Relaxed structures: P63/mmc NiSb(0001) on Ccce AuSn4(010)

10 cells of NiSb(0001) on 3 of AuSn4(010), with [1-100] along [100]; the film is strained by −0.1% and −3.7% in the plane and +2.2% along its normal. The learned potential PET-MAD placed the film on the substrate, for up to three pairs of terminations. DFT then relaxed up to 6 Å on each side of the interface, with the rest of the substrate held and the rest of the film rigid, and the same atoms of each slab alone.

The interface (12 Au, 50 Ni, 50 Sb and 48 Sn atoms), relaxed in r2SCAN+rVV10:
160
Lattice="0 6.5326 0 -19.5471 0 0 0 0 35.84" pbc="T T F"
Au -13.034 6.525 6.549
Au -6.519 6.525 6.549
Au -0.003 6.525 6.549
Sn -14.892 1.823 6.935
Sn -8.376 1.823 6.935
Sn -1.86 1.823 6.935
Sn -17.693 4.696 6.93
Sn -11.178 4.696 6.93
Sn -4.662 4.696 6.93
Sn -17.74 1.851 6.99
Sn -11.224 1.851 6.99
Sn -4.708 1.851 6.99
Sn -14.849 4.671 6.995
Sn -8.334 4.671 6.995
Sn -1.818 4.671 6.995
Sn -18.471 1.083 9.795
Sn -11.956 1.083 9.795
Sn -5.44 1.083 9.795
Sn -15.213 2.194 9.826
Sn -8.697 2.194 9.826
Sn -2.182 2.194 9.826
Sn -17.367 4.349 9.827
Sn -10.851 4.349 9.827
Sn -4.335 4.349 9.827
Sn -14.104 5.458 9.797
Sn -7.588 5.458 9.797
Sn -1.073 5.458 9.797
Au -16.289 0 11.35
Au -9.774 0 11.35
Au -3.258 0 11.35
Au -13.031 3.266 11.35
Au -6.516 3.266 11.35
Au 0 3.266 11.35
Sn -14.033 1.032 12.674
Sn -11.959 5.465 12.746
Sn -17.414 2.122 12.85
Sn -15.332 4.281 12.823
Sn -8.738 4.266 12.783
Sn -7.539 1.117 12.917
Sn -1.11 1.047 12.982
Sn -10.832 2.1 13.03
Sn -5.364 5.276 13.049
Sn -18.547 5.381 12.975
Sn -4.355 2.029 13.108
Sn -2.217 4.303 13.074
Sn -8.117 5.704 15.242
Sn -13.704 1.784 15.402
Sn -12.212 4.288 15.364
Sn -14.836 5.526 15.473
Sn -17.255 0.838 15.578
Sn -0.529 2.179 15.798
Au -2.973 3.557 15.813
Sn -7.975 2.074 15.919
Sn -1.799 6.003 15.948
Sn -10.997 0.589 16.006
Sn -18.25 4.531 15.971
Sn -4.37 1.076 16.135
Au -15.926 3.115 16.225
Sn -5.715 4.312 16.214
Au -9.829 4.081 16.52
Ni -2.223 1.897 17.735
Ni -17.869 2.111 17.74
Ni -6.103 2.151 17.713
Ni -11.818 5.246 17.748
Ni -3.931 5.419 17.668
Ni -9.857 1.934 17.833
Ni -15.946 5.238 17.768
Ni -7.868 5.197 17.795
Ni -0.22 5.324 17.834
Ni -14.001 2.102 17.858
Sb -13.873 6.321 18.769
Sb -11.92 3.012 18.9
Sb -4.079 3.133 18.922
Sb -17.799 6.413 18.932
Sb -5.997 6.396 18.859
Sb -0.267 3.092 18.952
Sb -9.887 6.296 18.99
Sb -15.89 3.096 19.103
Sb -7.993 3.074 19.1
Sb -2.111 6.363 19.111
Ni -17.842 2.03 20.31
Ni -13.88 1.96 20.315
Ni -9.984 2.01 20.334
Ni -5.997 2.007 20.287
Ni -2.159 2.059 20.307
Ni -15.8 5.343 20.288
Ni -11.923 5.264 20.256
Ni -7.95 5.304 20.325
Ni -4.125 5.3 20.274
Ni -0.158 5.29 20.332
Sb -11.924 0.933 21.572
Sb -15.84 0.961 21.605
Sb -7.988 0.96 21.594
Sb -4.097 0.964 21.6
Sb -0.196 0.972 21.613
Sb -17.773 4.24 21.596
Sb -13.863 4.224 21.559
Sb -9.968 4.228 21.593
Sb -6.032 4.224 21.591
Sb -2.15 4.23 21.609
Ni -17.779 2.018 22.899
Ni -13.87 2.018 22.899
Ni -9.96 2.018 22.899
Ni -6.051 2.018 22.899
Ni -2.142 2.018 22.899
Ni -15.825 5.284 22.899
Ni -11.915 5.284 22.899
Ni -8.006 5.284 22.899
Ni -4.096 5.284 22.899
Ni -0.187 5.284 22.899
Sb -15.825 3.083 24.203
Sb -11.915 3.083 24.203
Sb -8.006 3.083 24.203
Sb -4.096 3.083 24.203
Sb -0.187 3.083 24.203
Sb -17.779 6.349 24.203
Sb -13.87 6.349 24.203
Sb -9.961 6.349 24.203
Sb -6.051 6.349 24.203
Sb -2.142 6.349 24.203
Ni -17.78 2.02 25.473
Ni -13.87 2.02 25.473
Ni -9.961 2.02 25.473
Ni -6.052 2.02 25.473
Ni -2.142 2.02 25.473
Ni -15.825 5.286 25.473
Ni -11.916 5.286 25.473
Ni -8.006 5.286 25.473
Ni -4.097 5.286 25.473
Ni -0.187 5.286 25.473
Sb -15.823 0.957 26.832
Sb -11.914 0.957 26.832
Sb -8.004 0.957 26.832
Sb -4.095 0.957 26.832
Sb -0.186 0.957 26.832
Sb -17.778 4.223 26.832
Sb -13.868 4.223 26.832
Sb -9.959 4.223 26.832
Sb -6.05 4.223 26.832
Sb -2.14 4.223 26.832
Ni -17.778 2.007 28.043
Ni -13.869 2.007 28.043
Ni -9.959 2.007 28.043
Ni -6.05 2.007 28.043
Ni -2.14 2.007 28.043
Ni -15.823 5.274 28.043
Ni -11.914 5.274 28.043
Ni -8.005 5.274 28.043
Ni -4.095 5.274 28.043
Ni -0.186 5.274 28.043
Sb -15.825 3.066 29.33
Sb -11.915 3.066 29.33
Sb -8.006 3.066 29.33
Sb -4.097 3.066 29.33
Sb -0.187 3.066 29.33
Sb -17.78 6.332 29.33
Sb -13.87 6.332 29.33
Sb -9.961 6.332 29.33
Sb -6.051 6.332 29.33
Sb -2.142 6.332 29.33

The strained slab of P63/mmc NiSb(0001) alone (50 Ni and 50 Sb atoms), relaxed in r2SCAN+rVV10:
100
Lattice="0 6.5326 0 -19.5471 0 0 0 0 25.6" pbc="T T F"
Ni -17.781 2.056 7.041
Ni -13.872 2.056 7.041
Ni -9.962 2.056 7.041
Ni -6.053 2.056 7.041
Ni -2.143 2.056 7.041
Ni -15.826 5.322 7.041
Ni -11.917 5.322 7.041
Ni -8.008 5.322 7.041
Ni -4.098 5.322 7.041
Ni -0.189 5.322 7.041
Sb -15.826 3.105 8.041
Sb -11.917 3.105 8.041
Sb -8.008 3.105 8.041
Sb -4.098 3.105 8.041
Sb -0.189 3.105 8.041
Sb -17.781 6.372 8.041
Sb -13.872 6.372 8.041
Sb -9.962 6.372 8.041
Sb -6.053 6.372 8.041
Sb -2.143 6.372 8.041
Ni -17.781 2.031 9.547
Ni -13.871 2.031 9.547
Ni -9.962 2.031 9.547
Ni -6.052 2.031 9.547
Ni -2.143 2.031 9.547
Ni -15.826 5.297 9.547
Ni -11.916 5.297 9.547
Ni -8.007 5.297 9.547
Ni -4.098 5.297 9.547
Ni -0.188 5.297 9.547
Sb -15.826 0.976 10.775
Sb -11.916 0.976 10.775
Sb -8.007 0.976 10.775
Sb -4.098 0.976 10.775
Sb -0.188 0.976 10.775
Sb -17.781 4.242 10.775
Sb -13.871 4.242 10.775
Sb -9.962 4.242 10.775
Sb -6.052 4.242 10.775
Sb -2.143 4.242 10.775
Ni -17.781 2.036 12.087
Ni -13.871 2.036 12.087
Ni -9.962 2.036 12.087
Ni -6.052 2.036 12.087
Ni -2.143 2.036 12.087
Ni -15.826 5.303 12.087
Ni -11.916 5.303 12.087
Ni -8.007 5.303 12.087
Ni -4.098 5.303 12.087
Ni -0.188 5.303 12.087
Sb -15.826 3.102 13.391
Sb -11.917 3.102 13.391
Sb -8.007 3.102 13.391
Sb -4.098 3.102 13.391
Sb -0.188 3.102 13.391
Sb -17.781 6.368 13.391
Sb -13.871 6.368 13.391
Sb -9.962 6.368 13.391
Sb -6.052 6.368 13.391
Sb -2.143 6.368 13.391
Ni -17.781 2.038 14.661
Ni -13.872 2.038 14.661
Ni -9.962 2.038 14.661
Ni -6.053 2.038 14.661
Ni -2.143 2.038 14.661
Ni -15.826 5.305 14.661
Ni -11.917 5.305 14.661
Ni -8.008 5.305 14.661
Ni -4.098 5.305 14.661
Ni -0.189 5.305 14.661
Sb -15.824 0.975 16.02
Sb -11.915 0.975 16.02
Sb -8.006 0.975 16.02
Sb -4.096 0.975 16.02
Sb -0.187 0.975 16.02
Sb -17.779 4.242 16.02
Sb -13.87 4.242 16.02
Sb -9.96 4.242 16.02
Sb -6.051 4.242 16.02
Sb -2.142 4.242 16.02
Ni -17.779 2.026 17.231
Ni -13.87 2.026 17.231
Ni -9.96 2.026 17.231
Ni -6.051 2.026 17.231
Ni -2.142 2.026 17.231
Ni -15.824 5.292 17.231
Ni -11.915 5.292 17.231
Ni -8.006 5.292 17.231
Ni -4.096 5.292 17.231
Ni -0.187 5.292 17.231
Sb -15.826 3.084 18.517
Sb -11.917 3.084 18.517
Sb -8.007 3.084 18.517
Sb -4.098 3.084 18.517
Sb -0.188 3.084 18.517
Sb -17.781 6.351 18.517
Sb -13.871 6.351 18.517
Sb -9.962 6.351 18.517
Sb -6.053 6.351 18.517
Sb -2.143 6.351 18.517

The interface (12 Au, 50 Ni, 50 Sb and 48 Sn atoms), relaxed in r2SCAN+rVV10:
160
Lattice="0 6.5326 0 -19.5471 0 0 0 0 38.4" pbc="T T F"
Au -13.034 6.525 7.375
Au -6.519 6.525 7.375
Au -0.003 6.525 7.375
Sn -14.892 1.823 7.761
Sn -8.376 1.823 7.761
Sn -1.86 1.823 7.761
Sn -17.74 1.851 7.816
Sn -11.224 1.851 7.816
Sn -4.708 1.851 7.816
Sn -17.693 4.696 7.756
Sn -14.849 4.671 7.821
Sn -11.178 4.696 7.756
Sn -8.334 4.671 7.821
Sn -4.662 4.696 7.756
Sn -1.818 4.671 7.821
Sn -18.471 1.083 10.621
Sn -11.956 1.083 10.621
Sn -5.44 1.083 10.621
Sn -14.104 5.458 10.623
Sn -7.588 5.458 10.623
Sn -1.073 5.458 10.623
Sn -15.213 2.194 10.652
Sn -8.697 2.194 10.652
Sn -2.182 2.194 10.652
Sn -17.367 4.349 10.653
Sn -10.851 4.349 10.653
Sn -4.335 4.349 10.653
Au -16.289 0 12.176
Au -9.774 0 12.176
Au -3.258 0 12.176
Au -13.031 3.266 12.176
Au -6.516 3.266 12.176
Au 0 3.266 12.176
Sn -7.538 1.017 13.57
Sn -2.209 4.305 13.631
Sn -11.964 5.477 13.631
Sn -14.133 1.119 13.727
Sn -1.069 1.067 13.732
Sn -10.823 2.224 13.666
Sn -15.231 4.331 13.712
Sn -18.463 5.396 13.715
Sn -5.422 5.39 13.715
Sn -17.386 2.116 13.79
Sn -4.34 2.13 13.803
Sn -8.695 4.345 13.769
Sn -7.713 2.26 16.218
Sn -1.584 5.116 16.372
Sn -11.105 1.349 16.471
Sn -11.55 4.452 16.462
Sn -14.405 5.147 16.454
Sn -5.644 4.673 16.615
Sn -8.659 5.625 16.619
Sn -17.93 1.162 16.73
Sn -18.249 4.782 16.67
Sn -5.077 1.092 16.751
Sn -14.054 1.466 16.781
Sn -1.313 1.485 16.757
Au -16.125 3.157 17.03
Au -3.385 3.217 17.021
Au -9.443 3.156 18.105
Sb -9.413 0.771 19.567
Sb -11.522 4.28 19.64
Sb -7.277 4.271 19.574
Sb -17.296 0.946 19.701
Sb -1.574 0.933 19.707
Sb -13.389 0.961 19.683
Sb -5.494 0.951 19.693
Sb -19.184 4.216 19.67
Sb -15.329 4.189 19.67
Sb -3.519 4.155 19.685
Ni -9.42 3.135 20.822
Ni -13.363 3.144 20.936
Ni -15.323 6.412 20.916
Ni -11.392 6.439 20.903
Ni -7.453 6.403 20.914
Ni -3.547 6.397 20.905
Ni -17.253 3.141 20.965
Ni -5.49 3.128 20.959
Ni -1.577 3.13 20.96
Ni -19.204 6.387 20.972
Sb -7.488 2.089 22.145
Sb -19.192 2.075 22.212
Sb -15.292 2.088 22.2
Sb -11.365 2.1 22.151
Sb -3.545 2.076 22.198
Sb -17.248 5.345 22.203
Sb -9.427 5.339 22.15
Sb -5.506 5.345 22.2
Sb -1.606 5.338 22.205
Sb -13.35 5.361 22.197
Ni -13.324 3.141 23.531
Ni -9.421 3.15 23.496
Ni -5.519 3.133 23.535
Ni -1.601 3.139 23.55
Ni -15.288 6.41 23.532
Ni -11.375 6.409 23.513
Ni -7.473 6.414 23.517
Ni -3.561 6.405 23.528
Ni -17.243 3.144 23.552
Ni -19.198 6.409 23.552
Sb -17.242 0.93 24.817
Sb -13.333 0.93 24.817
Sb -9.424 0.93 24.817
Sb -5.514 0.93 24.817
Sb -1.605 0.93 24.817
Sb -19.197 4.197 24.817
Sb -15.288 4.197 24.817
Sb -11.378 4.197 24.817
Sb -7.469 4.197 24.817
Sb -3.559 4.197 24.817
Ni -17.242 3.131 26.121
Ni -13.333 3.131 26.121
Ni -9.423 3.131 26.121
Ni -5.514 3.131 26.121
Ni -1.605 3.131 26.121
Ni -19.197 6.397 26.121
Ni -15.287 6.397 26.121
Ni -11.378 6.397 26.121
Ni -7.469 6.397 26.121
Ni -3.559 6.397 26.121
Sb -19.196 2.069 27.413
Sb -15.287 2.069 27.413
Sb -11.377 2.069 27.413
Sb -7.468 2.069 27.413
Sb -3.558 2.069 27.413
Sb -17.241 5.335 27.413
Sb -13.332 5.335 27.413
Sb -9.422 5.335 27.413
Sb -5.513 5.335 27.413
Sb -1.604 5.335 27.413
Ni -17.242 3.128 28.664
Ni -13.332 3.128 28.664
Ni -9.423 3.128 28.664
Ni -5.513 3.128 28.664
Ni -1.604 3.128 28.664
Ni -19.196 6.394 28.664
Ni -15.287 6.394 28.664
Ni -11.377 6.394 28.664
Ni -7.468 6.394 28.664
Ni -3.559 6.394 28.664
Sb -17.246 0.929 30.122
Sb -13.336 0.929 30.122
Sb -9.427 0.929 30.122
Sb -5.518 0.929 30.122
Sb -1.608 0.929 30.122
Sb -19.201 4.196 30.122
Sb -15.291 4.196 30.122
Sb -11.382 4.196 30.122
Sb -7.472 4.196 30.122
Sb -3.563 4.196 30.122
Ni -17.246 3.143 31.127
Ni -13.337 3.143 31.127
Ni -9.428 3.143 31.127
Ni -5.518 3.143 31.127
Ni -1.609 3.143 31.127
Ni -19.201 6.409 31.127
Ni -15.292 6.409 31.127
Ni -11.382 6.409 31.127
Ni -7.473 6.409 31.127
Ni -3.563 6.409 31.127

The strained slab of P63/mmc NiSb(0001) alone (50 Ni and 50 Sb atoms), relaxed in r2SCAN+rVV10:
100
Lattice="0 6.5326 0 -19.5471 0 0 0 0 25.6" pbc="T T F"
Sb -17.211 0.979 7.03
Sb -13.302 0.979 7.03
Sb -9.392 0.979 7.03
Sb -5.483 0.979 7.03
Sb -1.573 0.979 7.03
Sb -19.166 4.246 7.03
Sb -15.257 4.246 7.03
Sb -11.347 4.246 7.03
Sb -7.438 4.246 7.03
Sb -3.528 4.246 7.03
Ni -17.211 3.176 8.362
Ni -13.302 3.176 8.362
Ni -9.392 3.176 8.362
Ni -5.483 3.176 8.362
Ni -1.573 3.176 8.362
Ni -19.166 6.443 8.362
Ni -15.257 6.443 8.362
Ni -11.347 6.443 8.362
Ni -7.438 6.443 8.362
Ni -3.528 6.443 8.362
Sb -19.166 2.126 9.54
Sb -15.257 2.126 9.54
Sb -11.347 2.126 9.54
Sb -7.438 2.126 9.54
Sb -3.528 2.126 9.54
Sb -17.211 5.392 9.54
Sb -13.302 5.392 9.54
Sb -9.392 5.392 9.54
Sb -5.483 5.392 9.54
Sb -1.573 5.392 9.54
Ni -17.211 3.189 10.949
Ni -13.302 3.189 10.949
Ni -9.392 3.189 10.949
Ni -5.483 3.189 10.949
Ni -1.573 3.189 10.949
Ni -19.166 6.455 10.949
Ni -15.256 6.455 10.949
Ni -11.347 6.455 10.949
Ni -7.438 6.455 10.949
Ni -3.528 6.455 10.949
Sb -17.211 0.977 12.208
Sb -13.302 0.977 12.208
Sb -9.392 0.977 12.208
Sb -5.483 0.977 12.208
Sb -1.573 0.977 12.208
Sb -19.166 4.243 12.208
Sb -15.256 4.243 12.208
Sb -11.347 4.243 12.208
Sb -7.438 4.243 12.208
Sb -3.528 4.243 12.208
Ni -17.211 3.178 13.512
Ni -13.302 3.178 13.512
Ni -9.392 3.178 13.512
Ni -5.483 3.178 13.512
Ni -1.573 3.178 13.512
Ni -19.166 6.444 13.512
Ni -15.256 6.444 13.512
Ni -11.347 6.444 13.512
Ni -7.438 6.444 13.512
Ni -3.528 6.444 13.512
Sb -19.165 2.115 14.805
Sb -15.255 2.115 14.805
Sb -11.346 2.115 14.805
Sb -7.436 2.115 14.805
Sb -3.527 2.115 14.805
Sb -17.21 5.382 14.805
Sb -13.301 5.382 14.805
Sb -9.391 5.382 14.805
Sb -5.482 5.382 14.805
Sb -1.572 5.382 14.805
Ni -17.21 3.175 16.055
Ni -13.301 3.175 16.055
Ni -9.392 3.175 16.055
Ni -5.482 3.175 16.055
Ni -1.573 3.175 16.055
Ni -19.165 6.441 16.055
Ni -15.256 6.441 16.055
Ni -11.346 6.441 16.055
Ni -7.437 6.441 16.055
Ni -3.527 6.441 16.055
Sb -17.215 0.976 17.513
Sb -13.305 0.976 17.513
Sb -9.396 0.976 17.513
Sb -5.487 0.976 17.513
Sb -1.577 0.976 17.513
Sb -19.169 4.242 17.513
Sb -15.26 4.242 17.513
Sb -11.351 4.242 17.513
Sb -7.441 4.242 17.513
Sb -3.532 4.242 17.513
Ni -17.215 3.189 18.518
Ni -13.306 3.189 18.518
Ni -9.396 3.189 18.518
Ni -5.487 3.189 18.518
Ni -1.577 3.189 18.518
Ni -19.17 6.456 18.518
Ni -15.26 6.456 18.518
Ni -11.351 6.456 18.518
Ni -7.442 6.456 18.518
Ni -3.532 6.456 18.518
